Relaxed point defects in AgZnInSe3 (Cm)

Each is one defect in a periodic cell, named by the atoms that it adds and removes. Nearby atoms may have rearranged, and its site needn't be the most stable one. Unless it was free, the lattice is the bulk crystal's, which may come from another functional.

Li in place of one Zn atom (Ag16In16LiSe48Zn15, charge -1), relaxed in r2SCAN+rVV10:
96
Lattice="5.1332 8.2635 -10.8133 -5.1332 8.2635 10.8133 11.2947 8.2635 5.3571" pbc="T T T"
Se 8.344 10.377 -7.799
In 5.85 10.356 -7.262
Se 5.228 8.262 -5.777
Se 12.155 14.459 -5.78
Se 5.202 12.405 -5.739
Ag 2.605 8.264 -5.445
Se 8.787 12.392 -4.013
Zn 6.422 8.261 -3.603
Zn 6.421 12.4 -3.575
Zn 13.36 14.458 -3.603
Se 5.784 6.198 -2.407
Se 5.783 10.323 -2.406
Se 12.711 12.391 -2.43
Se 5.775 14.455 -2.387
Se 12.703 16.524 -2.427
In 3.244 6.183 -1.86
In 3.244 10.342 -1.86
In 10.174 12.401 -1.877
In 3.224 14.496 -1.852
In 10.167 16.526 -1.87
Se 2.671 8.262 -0.356
Se 9.59 10.328 -0.371
Se 9.587 14.458 -0.362
Se 9.589 18.595 -0.361
Se 2.664 4.128 -0.35
Se 2.665 12.397 -0.349
Se 2.673 16.525 -0.345
Ag 6.96 10.336 -0.056
Ag 0.033 4.117 -0.024
Ag 0.046 8.264 -0.005
Ag 0.033 12.409 -0.023
Ag 6.949 14.493 -0.026
Ag 6.951 18.564 -0.028
Se 6.222 8.263 1.379
Se 6.208 12.39 1.382
Se 13.153 14.469 1.357
Se 6.212 16.529 1.389
Se 13.153 18.584 1.358
Zn 3.858 8.26 1.828
Zn 10.79 10.324 1.81
Zn 10.792 14.462 1.813
Zn 10.792 18.582 1.814
Zn 3.84 4.136 1.855
Zn 3.84 12.386 1.856
Li 3.828 16.517 1.883
Se 3.212 6.218 3.014
Se 10.141 8.259 2.989
Se 3.212 10.303 3.014
Se 10.137 12.393 2.986
Se 3.208 14.405 3.019
Se 10.179 16.523 3.008
Se 10.137 20.653 2.986
In 7.604 8.263 3.523
In 7.59 12.409 3.522
In 7.616 16.527 3.464
In 7.59 20.644 3.522
In 0.677 6.194 3.564
In 0.677 10.331 3.565
In 0.714 14.431 3.553
Se 7.022 10.33 5.034
Se 7.029 14.475 5.032
Se 7.029 18.578 5.032
Se 0.088 8.262 5.07
Se 0.067 12.382 5.076
Ag 4.389 14.455 5.339
Ag 4.387 18.596 5.335
Ag -2.55 4.123 5.377
Ag 4.392 6.197 5.36
Ag -2.542 8.263 5.386
Ag 4.393 10.328 5.36
Ag -2.552 12.403 5.377
Se 3.654 8.262 6.801
Se 10.585 10.319 6.779
Se 3.654 12.395 6.802
Se 10.592 14.453 6.774
Se 3.658 16.526 6.785
Se 10.592 18.599 6.775
Se 10.585 22.733 6.779
Zn 8.227 10.325 7.212
Zn 1.288 12.381 7.24
Zn 8.224 14.459 7.203
Zn 8.224 18.589 7.203
Zn 1.288 8.258 7.254
Se 0.642 10.326 8.426
Se 7.578 12.394 8.384
Se 7.579 16.524 8.39
In 5.042 12.388 8.937
In 5.037 16.527 8.926
In -1.909 10.292 8.962
Se 4.458 14.46 10.442
Ag -5.063 8.263 10.784
Ag 1.827 14.454 10.757
Se 1.075 12.4 12.195
Se 8.012 14.449 12.164
Se 8.012 18.603 12.164
Zn 5.656 14.456 12.623

Li in place of one Zn atom (Ag16In16LiSe48Zn15, atomic moments summing to 0.7 μB), relaxed in r2SCAN+rVV10:
96
Lattice="5.1332 8.2635 -10.8133 -5.1332 8.2635 10.8133 11.2947 8.2635 5.3571" pbc="T T T"
Se 8.348 10.38 -7.795
In 5.854 10.356 -7.256
Se 5.227 8.264 -5.775
Se 12.152 14.46 -5.786
Se 5.201 12.406 -5.74
Ag 2.604 8.264 -5.444
Se 8.786 12.397 -4.015
Zn 6.421 8.262 -3.601
Zn 6.418 12.4 -3.577
Zn 13.36 14.459 -3.607
Se 5.785 6.197 -2.406
Se 5.785 10.326 -2.405
Se 12.713 12.392 -2.434
Se 5.775 14.46 -2.388
Se 12.708 16.525 -2.431
In 3.248 6.187 -1.859
In 3.248 10.34 -1.859
In 10.178 12.398 -1.877
In 3.222 14.494 -1.853
In 10.175 16.528 -1.873
Se 2.662 4.131 -0.352
Se 2.666 8.263 -0.358
Se 9.585 10.331 -0.372
Se 2.662 12.397 -0.352
Se 9.586 14.46 -0.367
Se 9.587 18.595 -0.367
Se 2.669 16.527 -0.349
Ag 0.031 4.118 -0.021
Ag 0.041 8.264 -0.004
Ag 6.954 10.348 -0.049
Ag 0.03 12.41 -0.021
Ag 6.944 14.498 -0.022
Ag 6.945 18.559 -0.023
Se 6.222 8.264 1.376
Se 6.207 12.423 1.384
Se 13.155 14.47 1.353
Se 6.22 16.529 1.395
Se 13.155 18.584 1.353
Zn 3.856 8.263 1.824
Zn 10.789 10.323 1.806
Zn 10.793 14.46 1.808
Zn 10.793 18.586 1.809
Zn 3.83 4.138 1.854
Zn 3.829 12.391 1.855
Li 3.819 16.524 1.881
Se 3.218 6.22 3.013
Se 10.145 8.26 2.988
Se 3.219 10.307 3.013
Se 10.144 12.393 2.983
Se 3.212 14.41 3.021
Se 10.183 16.524 3.002
Se 10.144 20.655 2.983
In 7.608 8.264 3.519
In 7.604 12.409 3.529
In 7.633 16.528 3.485
In 7.604 20.646 3.529
In 0.681 6.194 3.564
In 0.682 10.334 3.564
In 0.718 14.435 3.559
Se 7.019 10.332 5.028
Se 7.02 14.476 5.029
Se 7.021 18.579 5.029
Se 0.087 8.264 5.064
Se 0.067 12.384 5.074
Ag 4.379 14.452 5.345
Ag 4.379 18.603 5.345
Ag 4.39 6.203 5.363
Ag -2.546 8.264 5.385
Ag 4.39 10.326 5.363
Se 3.653 8.264 6.799
Se 10.59 10.318 6.778
Se 3.653 12.393 6.798
Se 10.593 14.452 6.771
Se 3.659 16.527 6.782
Se 10.593 18.602 6.772
Se 10.589 22.736 6.778
Zn 1.287 8.259 7.245
Zn 8.227 10.327 7.206
Zn 1.285 12.384 7.238
Zn 8.224 14.462 7.201
Zn 8.224 18.588 7.201
Se 0.643 10.324 8.425
Se 7.58 12.396 8.378
Se 7.58 16.525 8.387
In 5.046 12.394 8.936
In 5.039 16.528 8.928
In -1.91 10.297 8.961
Se 4.452 14.46 10.44
Ag 8.741 12.387 10.733
Ag 8.74 20.667 10.734
Ag -5.07 8.264 10.787
Ag 1.821 14.446 10.763
Se 1.074 12.37 12.197
Se 8.013 14.449 12.158
Se 8.013 18.604 12.159
Zn 5.656 14.459 12.618

One interstitial H atom (Ag8HIn8Se24Zn8, charge +1), loosely relaxed in r2SCAN+rVV10:
49
Lattice="2.5666 8.2635 -5.4067 2.5666 -8.2635 -5.4067 -11.2947 0 -5.3571" pbc="T T T"
Zn -2.463 0.015 -14.263
In -5.534 -2.059 -12.607
In -5.534 2.07 -12.606
In 1.504 0.011 -12.454
Se -6.1 -4.134 -11.101
Se 0.809 -2.078 -11.069
Se -6.102 0.007 -11.094
Se 0.826 2.109 -11.075
Se -6.102 4.139 -11.089
Ag -8.708 -4.101 -10.764
Ag -8.707 0.004 -10.792
Ag -1.803 2.164 -10.764
Ag -8.713 4.124 -10.752
Ag -1.82 -2.124 -10.739
Se -2.525 -4.23 -9.353
Se 4.413 -2.054 -9.408
Se -2.513 0.022 -9.405
Se 4.413 2.082 -9.406
Se -2.563 4.196 -9.282
Zn -4.871 0.026 -8.953
Zn -4.902 -4.139 -8.95
Zn 2.068 -2.052 -8.921
Zn 2.069 2.075 -8.915
Zn -4.959 4.156 -8.912
Se -5.553 -2.051 -7.793
Se 1.414 0.011 -7.752
Se -5.548 2.066 -7.754
Se -5.548 -6.165 -7.694
Se 1.433 -4.124 -7.745
Se 1.42 4.14 -7.735
Se -5.546 6.201 -7.683
In -1.126 0.018 -7.268
In -1.093 -4.132 -7.234
In -8.085 -2.068 -7.195
In -8.084 2.066 -7.201
In -1.096 4.143 -7.177
Ag -4.17 -2.583 -5.717
Se -1.653 -2.051 -5.717
Se -8.647 0.001 -5.674
Se -1.681 2.057 -5.702
Ag -4.273 2.095 -5.516
Ag -11.264 0.014 -5.371
H -4.928 -1.319 -4.188
Se 1.844 -2.042 -3.982
Se 1.846 2.052 -3.987
Se -5.134 0.148 -3.829
Zn -0.501 -2.071 -3.5
Zn -0.499 2.082 -3.514
Se -1.158 0.007 -2.345

One interstitial H atom (Ag8HIn8Se24Zn8, charge -1), loosely relaxed in r2SCAN+rVV10:
49
Lattice="2.5666 8.2635 -5.4067 2.5666 -8.2635 -5.4067 -11.2947 0 -5.3571" pbc="T T T"
In -5.428 2.435 -12.815
In -5.538 -2.008 -12.548
Se -6.015 0.188 -11.215
Se -6.147 -4.133 -11.095
Se 0.838 -2.07 -11.12
Se 0.808 2.081 -11.133
Se -6.231 4.131 -10.91
Ag -1.776 -2.027 -10.776
Ag -8.589 0.08 -10.835
Ag -1.812 2.099 -10.812
Se 4.35 1.948 -9.49
Se -2.53 -4.129 -9.403
Se 4.38 -2.046 -9.352
Se -2.545 0.039 -9.371
Se -2.594 4.135 -9.351
Zn -4.941 0.052 -9.005
Zn 2.029 2.049 -8.966
Zn -4.938 8.207 -9.006
Zn -4.91 -4.135 -8.926
Zn 2.023 -2.046 -8.935
Zn -4.962 4.13 -8.829
H -7.611 -4.134 -8.2
Se -5.439 -6.26 -7.774
Se 1.38 -4.134 -7.786
Se -5.439 -2.009 -7.775
Se 1.395 4.128 -7.77
Se 1.365 0.009 -7.743
Se -5.557 2.045 -7.679
Se -5.556 6.216 -7.679
In -7.994 -2.437 -7.408
In -1.157 -4.133 -7.26
In -1.152 4.129 -7.25
In -1.175 -0.007 -7.229
In -8.105 2.007 -7.141
Se -8.579 -0.191 -5.809
Se -1.756 -2.083 -5.725
Se -1.728 2.067 -5.713
Ag 2.463 -4.141 -5.397
Ag -4.375 -2.092 -5.407
Ag -11.152 -0.096 -5.427
Ag -4.342 2.034 -5.37
Ag 2.447 4.123 -5.376
Se 1.782 -1.964 -4.085
Se -5.109 -0.035 -3.964
Se 1.814 2.032 -3.945
Zn -0.539 -2.056 -3.556
Zn -0.543 2.042 -3.527
Se -1.2 -0.015 -2.335
In -3.74 0.005 -1.822

One interstitial F atom (Ag16FIn16Se48Zn16, charge -1), relaxed in r2SCAN+rVV10:
97
Lattice="5.1332 8.2635 -10.8133 -5.1332 8.2635 10.8133 11.2947 8.2635 5.3571" pbc="T T T"
Se 8.452 10.199 -7.754
In 5.892 10.505 -7.376
Se 5.245 8.343 -5.816
Se 12.181 14.457 -5.791
Se 5.157 12.397 -5.68
Ag 2.643 8.273 -5.459
Ag 9.567 14.483 -5.399
Se 8.774 12.395 -4.032
Zn 6.391 8.261 -3.637
Zn 6.406 12.395 -3.575
Zn 13.36 14.463 -3.606
Se 5.779 6.204 -2.42
Se 5.779 10.315 -2.404
Se 12.715 12.395 -2.428
Se 5.78 14.475 -2.404
Se 12.69 16.522 -2.425
In 3.243 6.185 -1.881
In 3.238 10.321 -1.883
In 10.177 12.397 -1.903
In 3.238 14.471 -1.883
In 10.155 16.538 -1.879
Se 2.62 4.132 -0.403
Se 2.67 8.26 -0.361
Se 9.594 10.337 -0.385
Se 2.645 12.396 -0.38
Se 9.593 14.457 -0.385
Se 2.669 16.532 -0.361
Se 9.559 18.605 -0.372
Ag 6.97 10.349 -0.073
Ag 6.97 14.443 -0.072
Ag 0.038 8.304 -0.047
Ag 0.038 16.49 -0.047
Se 6.263 8.27 1.341
Se 13.149 14.482 1.333
Se 6.263 16.52 1.342
Se 13.13 18.579 1.345
Se 6.204 12.395 1.369
Zn 3.902 8.312 1.803
Zn 10.79 10.328 1.796
Zn 3.838 12.396 1.806
Zn 10.79 14.464 1.795
Zn 3.902 16.48 1.803
Zn 10.773 18.597 1.798
Zn 3.607 4.131 1.925
F 1.421 4.132 2.395
Se 10.138 8.264 2.971
Se 3.206 10.349 2.987
Se 10.132 12.396 2.952
Se 3.207 14.442 2.987
Se 10.137 16.527 2.97
Se 10.106 20.659 2.964
Se 3.319 6.329 3.06
In 0.759 6.025 3.437
In 7.596 8.267 3.513
In 7.598 12.396 3.505
In 7.596 16.525 3.513
In 7.546 20.66 3.454
In 0.667 10.289 3.566
In 0.667 14.506 3.565
Se 0.113 8.186 4.996
Se 7.002 10.333 5.018
Se 0.096 12.398 5.041
Se 7.003 14.459 5.019
Se 7.047 18.599 5.022
Ag 4.375 10.334 5.338
Ag 11.229 12.397 5.337
Ag 4.376 14.457 5.338
Ag 11.307 20.659 5.299
Ag -2.49 8.256 5.354
Ag -2.533 12.397 5.385
Ag 4.433 18.571 5.414
Se 10.541 10.27 6.73
Se 10.541 14.522 6.729
Se 3.637 8.288 6.799
Se 3.642 12.395 6.784
Se 3.637 16.502 6.8
Se 10.587 18.613 6.772
Se 10.588 22.706 6.77
Zn 1.257 8.265 7.176
Zn 8.212 10.316 7.2
Zn 1.277 12.395 7.226
Zn 8.212 14.475 7.201
Zn 8.226 18.591 7.208
Se 0.646 10.323 8.393
Se 7.564 12.395 8.366
Se 7.556 16.532 8.389
In -1.891 10.343 8.932
In 5.031 12.396 8.922
In 5.021 16.518 8.935
Se 4.427 14.45 10.442
Ag 8.701 12.397 10.729
Ag 1.782 10.396 10.768
Ag 1.782 14.395 10.768
Se 8.016 18.573 12.146
Se 0.933 12.395 12.205
Se 7.996 14.477 12.158
Zn 5.64 14.458 12.612

One interstitial Na atom (Ag8In8NaSe24Zn8, charge -1), relaxed in r2SCAN+rVV10:
49
Lattice="2.5666 8.2635 -5.4067 2.5666 -8.2635 -5.4067 -11.2947 0 -5.3571" pbc="T T T"
Se -6.797 -2.038 -14.659
In -6.425 2.012 -13.087
Se -2.869 -1.898 -12.944
In -5.424 -2.043 -12.486
Se 0.698 2.068 -11.253
Se 0.933 -2.032 -11.162
Se -5.961 -4.185 -11.086
Ag -1.816 2.074 -11.082
Se -6.12 4.309 -10.86
Ag -8.527 -3.94 -10.806
Se -6.114 -0.241 -10.813
Ag -1.641 -1.987 -10.627
Na -4.553 2.037 -10.617
Se -2.49 -4.135 -9.4
Se -9.379 -2.061 -9.253
Se -2.527 0.087 -9.308
Se -2.528 4.035 -9.309
Zn 2.028 2.074 -9.147
Zn 2.117 -1.986 -8.993
Zn -4.843 -8.146 -8.857
Zn -4.842 -4.272 -8.846
Zn -4.885 4.383 -8.768
Zn -4.873 -0.285 -8.73
Se -5.835 -6.211 -7.827
Se 1.479 -4.036 -7.828
Se 1.446 0.064 -7.795
Se -5.469 2.055 -7.769
Se 1.445 4.077 -7.787
Se -5.436 -2.268 -7.511
In -1.049 -4.155 -7.293
In -1.079 0.033 -7.204
In -7.998 2.049 -7.228
In -1.083 4.098 -7.201
In -7.997 -2.119 -7.089
Se -1.625 -2.096 -5.75
Se -8.538 0.021 -5.683
Se -1.672 2.064 -5.648
Ag -11.114 -0.113 -5.369
Ag 2.577 -0.011 -5.439
Ag -4.306 2.069 -5.444
Ag 2.566 4.167 -5.424
Ag -4.192 -2.151 -5.203
Se 1.513 -6.155 -4.949
Se -5.058 0.001 -4.002
Se 1.872 2.071 -3.994
Zn -0.46 -2.126 -3.565
Zn -0.463 2.068 -3.454
Se -1.097 -0.076 -2.402
In -3.629 0.028 -1.89

One interstitial Na atom (Ag16In16NaSe48Zn16, charge +1), relaxed in r2SCAN+rVV10:
97
Lattice="5.1332 8.2635 -10.8133 -5.1332 8.2635 10.8133 11.2947 8.2635 5.3571" pbc="T T T"
Se 8.544 10.328 -7.805
In 6.067 10.327 -7.302
Na 3.149 10.335 -6.6
Se 5.194 8.299 -5.785
Se 5.199 12.361 -5.786
Se 12.152 14.457 -5.777
Se 8.769 12.414 -4.03
Zn 6.403 8.269 -3.592
Zn 6.408 12.393 -3.592
Zn 13.359 14.455 -3.605
Se 5.771 6.202 -2.419
Se 5.795 10.332 -2.403
Se 12.693 12.394 -2.449
Se 5.769 14.453 -2.416
Se 12.717 16.54 -2.414
In 3.265 10.33 -1.867
In 10.157 12.393 -1.891
In 10.167 16.524 -1.864
In 3.252 6.184 -1.806
In 3.25 14.473 -1.807
Se 2.638 8.278 -0.359
Se 9.587 10.33 -0.375
Se 2.637 12.382 -0.357
Se 9.606 14.453 -0.363
Se 9.576 18.593 -0.367
Se 2.656 4.115 -0.308
Se 2.652 16.543 -0.311
Ag 6.976 14.436 -0.092
Ag 0.016 0.043 -0.008
Ag 0.017 4.095 -0.014
Ag 0.009 8.261 -0.005
Ag 6.965 10.34 -0.042
Ag 0.006 12.396 -0.012
Ag 13.747 16.247 0.105
Se 6.202 8.258 1.35
Se 13.173 18.601 1.325
Se 6.198 12.404 1.359
Se 6.266 16.498 1.362
Se 13.113 14.221 1.454
Zn 3.917 4.181 1.811
Zn 3.847 8.269 1.823
Zn 10.773 10.325 1.81
Zn 3.842 12.399 1.825
Zn 10.748 14.446 1.842
Zn 3.913 16.479 1.805
Zn 10.788 18.59 1.789
Se 3.21 6.205 3.009
Se 10.118 8.277 3.011
Se 3.212 10.332 2.996
Se 10.116 12.375 3.008
Se 3.207 14.46 3.012
Se 10.168 16.534 2.984
Se 10.165 20.648 2.981
In 0.665 6.193 3.531
In 7.576 8.235 3.489
In 0.679 10.331 3.537
In 7.577 12.422 3.495
In 0.662 14.466 3.534
In 7.625 16.526 3.518
In 7.626 20.658 3.527
Se 6.913 10.327 4.945
Se 0.112 8.259 5.05
Se 7.018 14.468 5.034
Se 7.042 18.59 5.024
Se 0.108 12.399 5.051
Ag 4.395 6.202 5.348
Ag -2.5 8.38 5.287
Ag -2.506 12.283 5.297
Ag 4.282 10.33 5.38
Ag 4.394 14.475 5.351
Ag 4.437 18.594 5.446
Se 10.577 14.445 6.749
Se 10.579 22.738 6.748
Se 3.656 8.243 6.807
Se 10.581 10.333 6.849
Se 3.657 12.421 6.802
Se 3.632 16.515 6.788
Se 10.578 18.593 6.767
Zn 8.116 10.325 7.012
Zn 1.291 8.259 7.24
Zn 1.292 12.391 7.24
Zn 8.223 14.46 7.206
Zn 8.221 18.589 7.206
Se 0.651 10.326 8.41
Se 7.581 12.377 8.395
Se 7.557 16.523 8.362
In 5.031 12.396 8.946
In 5.022 16.529 8.925
In -1.885 10.329 8.969
Se 4.475 14.466 10.45
Ag 1.845 14.476 10.72
Ag 1.802 10.335 10.767
Ag 8.627 12.693 10.903
Se 1.135 12.424 12.183
Se 8.002 18.591 12.202
Se 7.981 14.706 12.264
Zn 5.619 14.471 12.654

One interstitial Mg atom (Ag8In8MgSe24Zn8, charge +2), relaxed in r2SCAN+rVV10:
49
Lattice="2.5666 8.2635 -5.4067 2.5666 -8.2635 -5.4067 -11.2947 0 -5.3571" pbc="T T T"
Mg -7.463 0.024 -13.425
In -5.316 -2.211 -12.53
In -5.317 2.252 -12.531
Se -6.067 0.021 -11.188
Se 0.838 2.081 -11.155
Se -6.067 -4.187 -11.052
Se 0.849 -2.05 -11.146
Se -6.07 4.228 -11.056
Ag -8.654 -4.014 -10.849
Ag -1.743 -2.054 -10.787
Ag -1.753 2.087 -10.782
Ag -8.656 4.062 -10.848
Ag -8.712 -8.247 -10.747
Se -2.498 -4.115 -9.399
Se -2.545 0.015 -9.408
Se -2.501 4.151 -9.398
Se 4.411 -2.113 -9.3
Se 4.414 2.155 -9.306
Zn 1.935 -2.184 -8.978
Zn 1.939 2.227 -8.999
Zn -4.828 -4.097 -8.9
Zn -4.833 4.139 -8.904
Zn -4.874 0.025 -8.848
Se 1.285 0.024 -7.838
Se -5.423 -6.177 -7.732
Se 1.389 -4.182 -7.738
Se -5.527 -2.045 -7.747
Se -5.528 2.089 -7.744
Se 1.387 4.212 -7.738
Se -5.422 6.219 -7.733
In -1.16 -4.109 -7.246
In -8.057 -2 -7.219
In -1.331 0.015 -7.176
In -8.059 2.041 -7.218
In -1.16 4.141 -7.245
Se -1.729 -2.071 -5.69
Se -8.671 0.02 -5.67
Se -1.732 2.102 -5.692
Ag 2.506 0.019 -5.454
Ag -4.347 -2.049 -5.423
Ag -4.349 2.078 -5.418
Se 1.848 -2.057 -4
Se -5.063 0.014 -3.991
Se 1.851 2.099 -4.001
Zn -0.509 -2.01 -3.536
Zn -7.411 0.023 -3.548
Zn -0.507 2.039 -3.542
Se -1.141 0.015 -2.314
In -3.69 0.013 -1.853

One interstitial Mg atom (Ag8In8MgSe24Zn8), relaxed in r2SCAN+rVV10:
49
Lattice="2.5666 8.2635 -5.4067 2.5666 -8.2635 -5.4067 -11.2947 0 -5.3571" pbc="T T T"
Se -6.757 2.063 -14.34
In -5.567 -2 -12.693
Mg -7.487 2.014 -11.903
Se -6.1 -4.119 -11.212
Se 0.865 -2.031 -11.157
In -4.414 2.012 -11.209
Se -6.443 -0.272 -10.955
Ag -1.607 2.116 -10.958
Se -6.329 4.321 -11.007
Ag -1.738 -1.858 -10.877
Ag -8.729 -8.015 -10.723
Ag -8.694 -4.378 -10.712
Se -2.431 -3.992 -9.522
Se 4.337 -1.923 -9.469
Se -2.585 0.086 -9.365
Se -2.605 4.085 -9.365
Zn 2.186 2.088 -9.226
Zn -4.803 -4.123 -9.092
Zn 2.016 -2.059 -8.934
Zn -4.996 -0.096 -8.921
Zn -5.009 4.244 -8.895
Se -5.348 -6.176 -8.003
Se 1.326 0.079 -7.894
Se 1.306 4.053 -7.867
Se -5.524 2.068 -7.766
Se 1.482 -4.15 -7.746
Se -5.559 -2.171 -7.742
Se -5.568 6.328 -7.741
In -1.087 -4.085 -7.367
In -8.125 -2.112 -7.295
In -1.193 -0.007 -7.231
In -8.037 2.062 -7.227
In -1.215 4.124 -7.233
Se -1.629 -6.191 -5.885
Se -8.686 -0.014 -5.797
Se -1.707 -2.106 -5.742
Se -1.771 2.061 -5.713
Ag -4.308 -2.242 -5.474
Ag 2.186 -0.132 -5.461
Ag 2.328 4.27 -5.493
Ag -4.419 2.072 -5.383
Se -5.011 -0.119 -4.109
Se 1.885 2.082 -4.079
Se 1.747 -2.235 -4.048
Zn -7.381 0.022 -3.677
Zn -0.511 2.072 -3.607
Zn -0.568 -2.088 -3.512
Se -1.094 0.022 -2.352
In -3.662 -0.038 -1.956

One interstitial Mg atom (Ag8In8MgSe24Zn8, charge +1, atomic moments summing to 0.7 μB), relaxed in r2SCAN+rVV10:
49
Lattice="2.5666 8.2635 -5.4067 2.5666 -8.2635 -5.4067 -11.2947 0 -5.3571" pbc="T T T"
Se -6.79 2.063 -14.377
In -5.562 -2.03 -12.677
Mg -7.716 2.057 -12.023
In -4.458 2.05 -11.335
Se -6.136 -4.117 -11.182
Se 0.868 -2.041 -11.16
Se -6.242 -0.071 -11.023
Se -6.219 4.186 -11.033
Ag -1.707 2.089 -10.947
Ag -1.726 -1.929 -10.841
Se -2.486 -4.035 -9.493
Se 4.365 -1.907 -9.461
Se -2.582 0.055 -9.376
Se -2.583 4.098 -9.367
Zn 2.145 2.083 -9.281
Zn -4.849 -4.083 -9.052
Zn 2.03 -2.068 -8.955
Zn -4.961 -0.094 -8.839
Zn -4.963 4.228 -8.839
Se -5.436 -6.196 -8.005
Se 1.373 0.078 -7.865
Se 1.46 -4.15 -7.771
Se 1.372 4.066 -7.849
Se -5.565 -2.155 -7.706
Se -5.526 2.067 -7.746
Se -5.567 6.291 -7.707
In -1.103 -4.087 -7.36
In -8.127 -2.103 -7.272
In -1.163 0.016 -7.24
In -8.051 2.064 -7.223
In -1.164 4.121 -7.235
Se -1.713 -6.193 -5.895
Se -1.695 -2.085 -5.757
Se -8.707 -0.018 -5.776
Se -1.764 2.067 -5.723
Ag 2.541 -8.007 -5.399
Ag 2.548 -4.395 -5.396
Ag -4.285 -2.19 -5.437
Ag 2.341 -0.152 -5.44
Ag -4.396 2.07 -5.38
Ag 2.379 4.279 -5.434
Se 1.794 -2.232 -4.053
Se -5.053 -0.089 -4.088
Se 1.885 2.065 -4.079
Zn -7.416 -0.044 -3.646
Zn -0.513 2.069 -3.613
Zn -0.54 -2.061 -3.547
Se -1.11 0.022 -2.368
In -3.674 -0.039 -1.952

One interstitial Li atom (Ag8In8LiSe24Zn8, charge -1), relaxed in r2SCAN+rVV10:
49
Lattice="2.5666 8.2635 -5.4067 2.5666 -8.2635 -5.4067 -11.2947 0 -5.3571" pbc="T T T"
Se -6.69 2.061 -14.313
In -5.566 -1.982 -12.651
Li -7.508 1.985 -11.948
In -4.508 1.994 -11.266
Se -6.088 -4.118 -11.195
Se 0.874 -2.034 -11.126
Se -6.293 4.283 -11.013
Se -6.419 -0.247 -10.949
Ag -1.653 2.125 -10.948
Ag -1.737 -1.831 -10.847
Ag -8.719 -7.976 -10.709
Ag -8.691 -4.42 -10.699
Se -2.409 -3.991 -9.494
Se 4.367 -1.923 -9.451
Se -2.586 0.103 -9.326
Se -2.599 4.085 -9.323
Zn 2.264 2.079 -9.164
Zn -4.788 -4.12 -9.081
Zn 2.046 -2.043 -8.908
Zn -5.002 -0.109 -8.926
Zn -5.013 4.258 -8.91
Se -5.334 -6.181 -8.005
Se 1.347 0.074 -7.862
Se -5.533 2.071 -7.763
Se 1.339 4.05 -7.829
Se 1.478 -4.137 -7.725
Se -5.546 -2.173 -7.719
Se -5.561 6.327 -7.716
In -1.085 -4.104 -7.319
In -8.117 -2.138 -7.258
In -1.166 -0.019 -7.214
In -8.05 2.059 -7.222
In -1.177 4.125 -7.215
Se -1.637 -6.194 -5.813
Se -8.671 -0.023 -5.783
Se -1.695 -2.112 -5.706
Se -1.75 2.059 -5.69
Ag -4.301 -2.253 -5.446
Ag 2.222 -0.128 -5.428
Ag -4.406 2.079 -5.393
Ag 2.38 4.258 -5.448
Se -4.987 -0.109 -4.083
Se 1.771 -2.238 -4.027
Se 1.862 2.079 -4.046
Zn -7.364 0.012 -3.665
Zn -0.501 2.073 -3.564
Zn -0.545 -2.101 -3.478
Se -1.098 0.012 -2.328
In -3.659 -0.025 -1.909

One interstitial Li atom (Ag16In16LiSe48Zn16, charge +1), relaxed in r2SCAN+rVV10:
97
Lattice="5.1332 8.2635 -10.8133 -5.1332 8.2635 10.8133 11.2947 8.2635 5.3571" pbc="T T T"
Se 8.412 10.31 -7.806
In 5.918 10.218 -7.209
Se 5.24 12.397 -5.823
Se 12.159 14.461 -5.774
Se 5.209 8.218 -5.718
Ag 2.579 8.257 -5.409
Ag 9.541 14.471 -5.428
Se 8.77 12.397 -4.03
Zn 6.415 12.395 -3.562
Zn 13.351 14.449 -3.598
Zn 6.425 8.249 -3.545
Se 5.775 6.186 -2.381
Se 5.765 10.33 -2.41
Se 12.697 12.395 -2.419
Se 5.764 14.458 -2.407
Se 12.695 16.498 -2.396
In 3.231 10.338 -1.857
In 10.157 12.396 -1.885
In 3.229 14.455 -1.855
In 10.153 16.507 -1.869
In 3.236 6.194 -1.845
Se 9.577 10.344 -0.359
Se 9.577 14.447 -0.357
Se 2.639 4.133 -0.327
Se 2.661 8.268 -0.345
Se 2.648 12.395 -0.34
Se 2.663 16.525 -0.341
Se 9.586 18.574 -0.348
Ag 6.948 10.355 -0.069
Ag 6.948 14.439 -0.067
Ag 0.043 16.492 -0.05
Ag 0.011 4.13 0.005
Ag 0.042 8.302 -0.05
Ag 0.02 12.396 -0.019
Se 6.237 8.281 1.366
Se 6.213 12.396 1.391
Se 13.146 14.454 1.373
Se 6.234 16.511 1.367
Se 13.154 18.604 1.351
Zn 3.868 4.13 1.823
Zn 3.884 8.295 1.813
Zn 10.784 10.332 1.815
Zn 3.854 12.394 1.831
Zn 10.786 14.45 1.815
Zn 3.881 16.495 1.821
Zn 10.798 18.591 1.822
Se 3.28 6.217 3.004
Se 10.143 8.264 2.983
Se 3.216 10.333 3.015
Se 10.143 12.392 3.012
Se 3.216 14.455 3.017
Se 10.144 16.519 2.983
Se 10.148 20.655 2.99
In 7.605 8.249 3.514
In 0.679 10.356 3.55
In 7.6 12.396 3.526
In 0.68 14.436 3.549
In 7.605 16.542 3.512
In 7.612 20.66 3.532
In 0.787 6.312 3.605
Se 7.01 10.317 5.021
Se 7.012 14.475 5.023
Se 7.024 18.593 5.036
Se 0.078 8.311 5.099
Se 0.073 12.396 5.073
Ag -2.553 8.274 5.405
Ag 4.382 10.318 5.363
Ag -2.555 12.395 5.386
Ag 4.384 14.474 5.363
Ag 4.409 18.587 5.387
Se 3.642 8.266 6.805
Se 10.577 10.29 6.836
Se 3.648 12.395 6.784
Se 10.581 14.5 6.835
Se 3.645 16.525 6.804
Se 10.578 18.587 6.775
Se 10.58 22.732 6.773
Zn 8.146 10.249 7.195
Zn 1.284 12.394 7.244
Zn 8.151 14.544 7.196
Zn 8.213 18.607 7.211
Zn 1.289 8.277 7.276
Li 10.018 12.397 8.031
Se 7.51 12.396 8.348
Se 0.64 10.342 8.436
Se 7.563 16.558 8.417
In 5.021 16.547 8.945
In -1.899 10.334 8.969
In 4.929 12.396 8.978
Se 4.452 14.48 10.466
Ag 8.741 12.398 10.711
Ag 1.824 10.333 10.775
Ag 1.823 14.459 10.773
Se 1.092 12.396 12.206
Se 8.021 14.453 12.165
Se 8.011 18.601 12.187
Zn 5.665 14.453 12.635
